Relaxed structures from a DFT study of interstitial Ni at the P core of the 30° Shockley partial in GaP (F-43m)

They can include metastable forms and reference structures, such as a clean host or a free molecule. Learned potentials proposed many of the starting structures, and made any amorphous part.

The defect in the dipole's cell (Ga288NiP288, charge -1, net moment 1 μB), relaxed in r2SCAN:
577
Lattice="20.6184 -18.908 0.9328 19.5518 18.908 -0.8187 0 0 15.4207" pbc="T T T"
P 12.017 9.05 -0.343
Ga 27.624 9.847 -0.276
P 16.531 5.894 -0.175
Ga 25.441 6.679 -0.196
P 18.742 9.034 -0.155
P 25.414 9.036 -0.199
Ga 14.262 9.827 -0.222
P 14.287 12.192 -0.196
P 21.068 2.743 -0.067
Ga 16.585 3.533 -0.111
Ga 23.285 3.532 -0.091
P 23.224 5.89 -0.144
Ga 18.763 6.674 -0.143
Ga 20.97 9.819 -0.148
P 20.977 12.18 -0.114
Ga 16.53 12.972 -0.123
Ga 23.202 12.969 -0.142
P 23.238 15.329 -0.068
Ga 14.51 0.392 0.039
Ga 21.175 0.385 0.044
P 16.592 15.332 -0.038
Ga 18.834 16.132 -0.01
P 12.295 -0.424 0.108
Ga 25.826 -2.746 0.23
Ga 12.442 -2.786 0.26
P 28.168 -6.671 0.389
Ga 10.293 -5.962 0.429
P 10.264 -3.626 0.42
P 30.425 -3.449 0.389
Ga 30.408 -5.835 0.481
P 8.069 -6.721 0.572
Ga 5.904 -2.774 0.7
Ga 32.693 -2.702 0.829
P 5.991 -0.406 0.863
Ga 3.823 0.409 0.919
P 39.63 -0.408 1.075
Ga 37.432 0.396 1.127
P 32.866 -0.356 1.231
P 4.071 2.768 1.161
Ga 6.342 3.535 1.235
P 6.39 5.903 1.326
Ga 33.164 3.601 1.443
P 33.202 5.95 1.476
Ga 8.645 6.66 1.498
P 10.977 2.707 1.638
P 30.952 2.886 1.609
Ga 28.759 6.736 1.61
P 28.742 9.081 1.63
Ga 10.895 9.861 1.559
Ga 13.201 3.533 1.738
P 13.161 5.896 1.66
P 26.56 5.904 1.723
Ga 15.399 6.679 1.739
P 15.387 9.042 1.718
Ga 24.3 9.813 1.738
P 17.716 2.746 1.838
P 24.405 2.748 1.839
Ga 19.941 3.528 1.848
Ga 26.614 3.542 1.776
P 19.882 5.887 1.793
Ga 22.106 6.671 1.784
P 22.079 9.029 1.776
Ga 17.624 9.823 1.77
P 17.641 12.184 1.806
P 24.294 12.168 1.771
Ga 19.873 12.973 1.824
P 28.885 -0.391 1.882
Ga 24.532 0.389 1.936
P 19.927 15.334 1.906
Ga 22.159 16.136 1.886
P 9.126 -0.565 1.956
P 15.608 -0.399 2.003
P 22.321 -0.404 1.97
Ga 17.828 0.388 1.973
P 18.01 -16.143 2.125
Ga 20.235 -15.346 2.095
P 20.232 -3.544 2.103
Ga 15.754 -2.757 2.12
Ga 22.455 -2.761 2.108
Ga 11.211 0.385 2.069
P 20.298 -12.984 2.168
Ga 15.864 -12.182 2.222
Ga 22.53 -12.198 2.181
P 15.869 -9.827 2.242
P 22.551 -9.835 2.205
Ga 24.788 -9.055 2.249
Ga 18.089 -9.044 2.202
P 18.067 -6.686 2.183
P 24.779 -6.691 2.22
Ga 20.289 -5.903 2.17
P 13.548 -3.551 2.201
P 26.973 -3.536 2.198
Ga 29.204 -2.709 2.239
Ga 30.938 0.628 2.242
Ga 13.6 -5.909 2.251
Ga 27.015 -5.898 2.289
P 29.281 -9.864 2.393
Ga 11.412 -9.05 2.356
P 11.387 -6.695 2.369
P 31.533 -6.665 2.444
Ga 9.17 -2.839 2.383
Ga 6.957 -5.957 2.522
P 6.968 -3.616 2.591
Ga 33.786 -5.91 2.654
P 33.838 -3.548 2.738
Ga 36.104 -2.778 2.831
Ga 7.185 0.399 2.789
P 2.755 -0.402 2.858
Ga 0.551 0.4 2.917
P 36.333 -0.419 3.035
Ga 34.142 0.36 3.13
P 7.474 2.734 3.178
P 34.248 2.75 3.326
Ga 32.095 6.728 3.418
Ga 9.761 3.449 3.487
Ga 29.886 3.698 3.547
P 9.77 5.842 3.465
P 29.858 6.021 3.538
P 12.015 9.046 3.514
Ga 12.009 6.665 3.562
Ga 14.257 9.828 3.634
Ga 27.633 9.835 3.58
P 14.35 2.739 3.702
P 27.726 2.758 3.696
Ga 16.582 3.529 3.748
P 16.527 5.89 3.682
P 23.229 5.89 3.709
Ga 18.76 6.672 3.713
Ga 25.446 6.683 3.657
P 18.741 9.033 3.7
P 25.417 9.039 3.656
Ga 20.97 9.819 3.707
P 14.279 12.196 3.662
P 20.979 12.18 3.742
Ga 16.523 12.972 3.736
Ga 23.205 12.97 3.716
Ga 27.8 0.375 3.825
P 21.072 2.743 3.783
Ga 23.287 3.531 3.76
P 16.578 15.333 3.826
P 23.248 15.333 3.793
Ga 18.82 16.132 3.846
P 18.989 -0.401 3.894
P 25.605 -0.405 3.901
Ga 14.486 0.385 3.936
Ga 21.198 0.386 3.882
P 21.337 -16.139 4.016
Ga 23.579 -15.345 4.027
P 16.893 -3.547 4.042
Ga 19.106 -2.759 4.018
Ga 16.904 -15.35 4.068
P 16.964 -12.986 4.132
P 23.644 -12.982 4.111
Ga 19.186 -12.197 4.102
P 19.201 -9.834 4.126
Ga 21.429 -9.05 4.128
P 21.412 -6.69 4.106
Ga 16.948 -5.904 4.108
Ga 23.644 -5.91 4.132
P 23.588 -3.55 4.057
Ga 12.435 -2.776 4.138
Ga 25.816 -2.755 4.091
P 12.269 -0.422 4.051
Ga 25.889 -12.203 4.176
P 25.917 -9.833 4.192
Ga 14.756 -9.048 4.177
P 14.734 -6.694 4.161
P 28.171 -6.667 4.243
P 30.439 -3.444 4.239
P 12.542 -9.836 4.252
Ga 28.161 -9.047 4.294
Ga 10.271 -5.917 4.321
Ga 30.412 -5.832 4.334
P 8.064 -6.724 4.433
P 10.233 -3.551 4.351
Ga 5.925 -2.79 4.558
Ga 32.729 -2.733 4.671
P 6.116 -0.421 4.723
Ga 31.004 0.625 4.722
Ga 3.902 0.399 4.789
P 39.586 -0.406 4.935
Ga 37.384 0.397 5.003
P 4.079 2.765 5.019
P 33.053 -0.413 5.076
Ga 6.337 3.544 5.091
P 6.389 5.909 5.182
Ga 33.185 3.606 5.273
P 33.209 5.952 5.323
P 30.987 2.87 5.425
Ga 8.641 6.665 5.354
Ga 10.893 9.863 5.414
P 10.937 2.666 5.504
P 13.148 5.873 5.518
Ga 28.755 6.736 5.491
P 28.743 9.077 5.496
Ga 13.186 3.5 5.595
Ga 26.605 3.544 5.612
P 19.887 5.889 5.646
P 26.555 5.904 5.579
Ga 15.39 6.666 5.593
Ga 22.11 6.671 5.637
P 15.382 9.032 5.571
P 22.079 9.028 5.63
Ga 17.62 9.815 5.625
Ga 24.301 9.81 5.595
P 24.291 12.164 5.632
P 29.061 -0.341 5.728
P 17.731 2.747 5.689
P 24.398 2.746 5.694
Ga 19.952 3.531 5.701
P 17.638 12.177 5.658
Ga 19.87 12.968 5.677
Ga 22.148 16.135 5.738
P 15.69 -0.408 5.827
P 22.3 -0.407 5.834
Ga 17.885 0.391 5.81
Ga 24.502 0.387 5.812
P 19.92 15.33 5.756
P 17.998 -16.142 5.983
Ga 20.226 -15.344 5.952
P 20.293 -12.982 6.024
Ga 22.526 -12.193 6.037
P 18.067 -6.687 6.038
Ga 20.289 -5.904 6.026
P 13.585 -3.575 6.036
P 20.23 -3.546 5.959
Ga 15.783 -2.766 5.966
Ga 22.452 -2.763 5.964
Ga 11.171 0.35 6.032
Ga 15.87 -12.181 6.073
P 15.871 -9.827 6.096
P 22.551 -9.83 6.06
Ga 18.09 -9.044 6.057
Ga 24.789 -9.048 6.108
P 24.785 -6.682 6.076
Ga 13.621 -5.931 6.097
Ga 27.023 -5.885 6.144
P 26.993 -3.518 6.05
Ga 29.232 -2.677 6.087
P 29.28 -9.861 6.248
Ga 11.425 -9.091 6.192
P 11.418 -6.75 6.188
P 31.53 -6.664 6.301
Ga 6.955 -5.97 6.385
Ga 9.163 -2.897 6.378
Ga 33.781 -5.908 6.518
P 6.95 -3.625 6.471
P 33.825 -3.545 6.615
Ga 36.087 -2.765 6.695
P 2.739 -0.402 6.682
Ga 0.545 0.403 6.743
Ga 7.073 0.399 6.74
P 36.264 -0.402 6.925
Ga 34.055 0.421 7.048
P 7.457 2.734 7.035
P 9.156 -0.606 7.079
P 34.234 2.786 7.192
P 9.765 5.845 7.319
Ga 32.095 6.709 7.273
Ga 9.755 3.457 7.352
Ga 29.891 3.589 7.383
P 29.874 5.945 7.385
Ga 12.007 6.664 7.417
P 12.014 9.045 7.367
Ga 27.625 9.831 7.437
P 27.706 2.772 7.543
P 16.534 5.896 7.535
Ga 25.442 6.674 7.515
P 25.413 9.03 7.512
Ga 14.258 9.823 7.488
P 14.284 12.189 7.514
Ga 27.874 0.419 7.62
P 14.374 2.74 7.551
P 21.074 2.743 7.641
Ga 16.598 3.538 7.597
Ga 23.289 3.532 7.618
P 23.225 5.889 7.566
Ga 18.765 6.675 7.567
P 18.741 9.034 7.556
Ga 20.969 9.817 7.563
P 20.971 12.176 7.598
Ga 16.526 12.969 7.587
Ga 23.194 12.962 7.574
P 25.66 -0.393 7.729
Ga 14.629 0.392 7.75
Ga 21.193 0.385 7.75
P 16.585 15.33 7.671
P 23.214 15.321 7.65
Ga 18.825 16.132 7.699
P 12.476 -0.45 7.831
P 18.988 -0.401 7.762
P 21.335 -16.138 7.867
Ga 16.902 -15.344 7.929
Ga 23.576 -15.343 7.882
P 16.898 -3.55 7.902
P 23.594 -3.543 7.911
Ga 19.11 -2.759 7.876
Ga 25.824 -2.747 7.94
P 16.961 -12.981 7.991
P 23.642 -12.981 7.963
Ga 19.184 -12.194 7.96
Ga 25.887 -12.207 8.036
P 19.201 -9.832 7.983
P 25.915 -9.837 8.049
Ga 14.754 -9.058 8.034
Ga 21.429 -9.047 7.984
P 14.736 -6.703 8.021
P 21.415 -6.686 7.962
Ga 16.95 -5.909 7.966
Ga 23.646 -5.904 7.988
Ga 12.496 -2.818 7.977
P 12.539 -9.851 8.11
Ga 28.158 -9.046 8.15
P 28.167 -6.667 8.1
P 30.424 -3.447 8.099
Ga 10.322 -6.069 8.152
Ga 30.407 -5.833 8.191
P 10.351 -3.756 8.162
P 8.072 -6.738 8.287
Ga 5.872 -2.788 8.421
Ga 32.693 -2.7 8.538
P 5.909 -0.415 8.592
Ga 3.759 0.419 8.662
P 39.618 -0.407 8.778
Ga 37.423 0.397 8.833
P 32.867 -0.355 8.94
P 4.058 2.771 8.881
Ga 6.336 3.527 8.962
P 6.386 5.897 9.044
Ga 33.164 3.601 9.154
P 33.201 5.948 9.19
Ga 8.639 6.664 9.212
P 10.989 2.692 9.334
P 30.951 2.885 9.32
Ga 28.759 6.726 9.321
P 28.747 9.068 9.341
Ga 10.893 9.862 9.269
P 9.218 -0.616 9.356
Ga 13.216 3.527 9.44
P 13.163 5.892 9.367
P 26.559 5.899 9.434
Ga 15.401 6.678 9.448
P 15.386 9.041 9.428
Ga 24.305 9.816 9.449
P 17.732 2.749 9.546
Ga 26.613 3.538 9.488
P 19.888 5.891 9.502
Ga 22.111 6.674 9.494
P 22.083 9.032 9.485
Ga 17.622 9.821 9.481
P 17.636 12.182 9.516
P 24.301 12.172 9.482
Ga 19.867 12.97 9.536
P 28.884 -0.391 9.593
Ga 24.532 0.388 9.649
P 24.404 2.746 9.55
Ga 19.952 3.533 9.557
P 19.911 15.33 9.617
Ga 22.137 16.133 9.602
P 15.694 -0.405 9.708
P 22.321 -0.403 9.686
Ga 11.316 0.363 9.685
Ga 17.888 0.393 9.684
P 18.005 -16.142 9.835
Ga 20.229 -15.343 9.808
P 20.234 -3.544 9.817
Ga 15.792 -2.765 9.828
Ga 22.456 -2.76 9.82
P 20.294 -12.981 9.879
Ga 15.864 -12.184 9.933
Ga 22.526 -12.196 9.894
P 22.548 -9.833 9.916
Ga 18.089 -9.045 9.914
P 18.068 -6.686 9.897
P 24.777 -6.689 9.933
Ga 20.29 -5.903 9.882
P 13.596 -3.578 9.908
P 26.971 -3.535 9.909
P 15.869 -9.828 9.956
Ga 24.785 -9.053 9.964
Ga 13.625 -5.935 9.958
Ga 27.013 -5.897 10.001
Ga 9.213 -2.912 10.029
Ga 29.203 -2.709 9.95
Ga 30.938 0.627 9.953
P 29.278 -9.862 10.103
Ga 11.432 -9.109 10.064
P 11.431 -6.774 10.072
P 31.532 -6.665 10.153
Ga 6.966 -5.95 10.233
P 6.982 -3.601 10.296
Ga 33.784 -5.91 10.364
P 33.836 -3.548 10.448
Ga 7.209 0.353 10.44
Ga 36.102 -2.778 10.542
P 2.699 -0.406 10.578
Ga 0.512 0.404 10.63
P 36.331 -0.419 10.746
Ga 34.14 0.361 10.841
P 7.509 2.693 10.873
P 34.246 2.751 11.04
Ga 32.098 6.722 11.138
Ga 9.787 3.451 11.189
P 9.775 5.843 11.165
P 12.016 9.049 11.222
Ga 29.885 3.697 11.26
P 29.858 6.019 11.251
Ga 12.014 6.669 11.268
Ga 14.259 9.831 11.344
Ga 27.633 9.833 11.287
P 14.367 2.747 11.405
P 27.726 2.757 11.409
P 16.535 5.896 11.39
P 23.229 5.891 11.42
Ga 18.766 6.676 11.422
Ga 25.446 6.682 11.368
P 18.744 9.036 11.41
P 25.418 9.037 11.365
Ga 20.972 9.821 11.417
P 14.278 12.198 11.372
Ga 16.522 12.972 11.447
Ga 23.205 12.972 11.424
Ga 27.799 0.375 11.537
P 21.073 2.745 11.497
Ga 16.595 3.536 11.452
Ga 23.287 3.531 11.473
P 20.98 12.181 11.451
P 16.575 15.333 11.538
P 23.246 15.332 11.495
P 18.994 -0.399 11.626
P 25.604 -0.404 11.615
Ga 14.547 0.392 11.598
Ga 21.202 0.387 11.605
Ga 18.815 16.132 11.561
P 21.328 -16.137 11.728
Ga 23.571 -15.342 11.747
Ga 19.111 -2.757 11.735
P 12.356 -0.43 11.657
Ga 16.901 -15.349 11.781
P 16.961 -12.984 11.846
P 23.64 -12.98 11.823
Ga 19.183 -12.195 11.815
P 19.199 -9.833 11.84
Ga 21.427 -9.049 11.841
P 21.411 -6.688 11.82
Ga 16.951 -5.904 11.825
Ga 23.642 -5.908 11.845
P 16.899 -3.546 11.766
P 23.586 -3.549 11.771
Ga 12.461 -2.795 11.818
Ga 25.816 -2.755 11.804
Ga 25.888 -12.21 11.895
P 25.917 -9.838 11.904
Ga 14.758 -9.05 11.894
P 14.738 -6.696 11.884
P 30.438 -3.445 11.95
P 12.546 -9.845 11.981
Ga 28.16 -9.048 12.006
P 28.17 -6.668 11.954
Ga 10.302 -5.977 11.986
Ga 30.412 -5.833 12.045
P 10.285 -3.635 11.976
P 8.075 -6.727 12.137
Ga 5.917 -2.767 12.264
Ga 32.729 -2.733 12.382
P 6.079 -0.402 12.411
Ga 31.006 0.624 12.434
Ga 3.875 0.396 12.484
P 39.573 -0.407 12.655
Ga 37.375 0.397 12.719
P 4.081 2.759 12.725
P 33.054 -0.413 12.788
Ga 6.358 3.501 12.8
P 6.398 5.881 12.887
Ga 33.184 3.608 12.99
P 33.209 5.954 13.046
P 9.073 -0.576 13.104
P 30.987 2.87 13.137
Ga 8.646 6.655 13.063
Ga 10.893 9.861 13.124
P 10.984 2.728 13.19
P 13.165 5.901 13.223
Ga 28.755 6.741 13.202
P 28.743 9.083 13.207
Ga 13.213 3.539 13.296
Ga 26.605 3.546 13.324
P 26.555 5.907 13.29
Ga 15.402 6.682 13.302
Ga 22.11 6.672 13.348
P 15.389 9.044 13.281
P 22.082 9.031 13.34
Ga 17.626 9.822 13.335
Ga 24.303 9.816 13.304
P 24.299 12.17 13.336
P 29.062 -0.341 13.439
P 17.725 2.748 13.402
P 24.397 2.748 13.407
Ga 19.948 3.53 13.414
P 19.886 5.889 13.357
P 17.642 12.182 13.368
Ga 19.874 12.971 13.387
Ga 22.156 16.135 13.445
Ga 11.206 0.401 13.525
Ga 17.856 0.392 13.533
Ga 24.501 0.388 13.528
P 19.926 15.331 13.465
P 15.646 -0.4 13.553
P 22.298 -0.406 13.555
P 17.995 -16.142 13.695
Ga 20.223 -15.344 13.666
P 20.292 -12.981 13.736
Ga 22.525 -12.192 13.749
Ga 20.287 -5.903 13.741
P 20.228 -3.545 13.678
Ga 15.769 -2.759 13.681
Ga 22.45 -2.762 13.679
Ga 15.869 -12.179 13.789
P 15.869 -9.824 13.815
P 22.551 -9.83 13.771
Ga 18.089 -9.043 13.772
Ga 24.789 -9.048 13.818
P 18.065 -6.684 13.757
P 24.785 -6.683 13.787
Ga 13.611 -5.917 13.811
P 13.568 -3.559 13.755
P 26.994 -3.519 13.762
Ga 29.232 -2.677 13.799
Ga 11.42 -9.072 13.914
P 11.407 -6.728 13.911
Ga 27.024 -5.886 13.855
Ga 9.168 -2.814 13.912
P 29.281 -9.868 13.957
P 31.53 -6.665 14.011
Ga 6.962 -5.948 14.086
Ga 33.781 -5.908 14.229
P 6.972 -3.606 14.158
P 33.825 -3.545 14.327
Ga 36.087 -2.766 14.409
P 2.74 -0.402 14.392
Ga 7.266 0.363 14.446
Ga 0.548 0.402 14.457
P 36.264 -0.403 14.642
Ga 34.055 0.42 14.762
P 7.491 2.723 14.751
P 34.235 2.784 14.905
P 9.776 5.844 15.027
Ga 32.09 6.726 14.991
Ga 9.773 3.45 15.056
Ga 29.892 3.594 15.094
P 29.873 5.951 15.097
Ga 12.013 6.671 15.126
Ni 9.559 -0.53 15.192
Ga 27.876 0.421 15.33
P 14.354 2.747 15.263
P 27.708 2.774 15.253
P 25.663 -0.393 15.44
P 18.962 -0.4 15.482
P 21.339 -16.138 15.575
Ga 16.902 -15.345 15.642
Ga 23.583 -15.345 15.588
P 16.879 -3.542 15.62
P 23.596 -3.544 15.622
Ga 19.095 -2.758 15.591
P 16.962 -12.982 15.703
P 23.646 -12.982 15.671
Ga 19.185 -12.195 15.672
Ga 25.894 -12.215 15.736
P 19.203 -9.833 15.694
Ga 14.747 -9.045 15.749
Ga 21.43 -9.048 15.696
P 14.721 -6.688 15.739
P 21.416 -6.687 15.673
Ga 16.939 -5.901 15.681
Ga 23.647 -5.904 15.698
P 12.529 -9.828 15.835
P 25.918 -9.842 15.754
Ga 28.161 -9.051 15.858
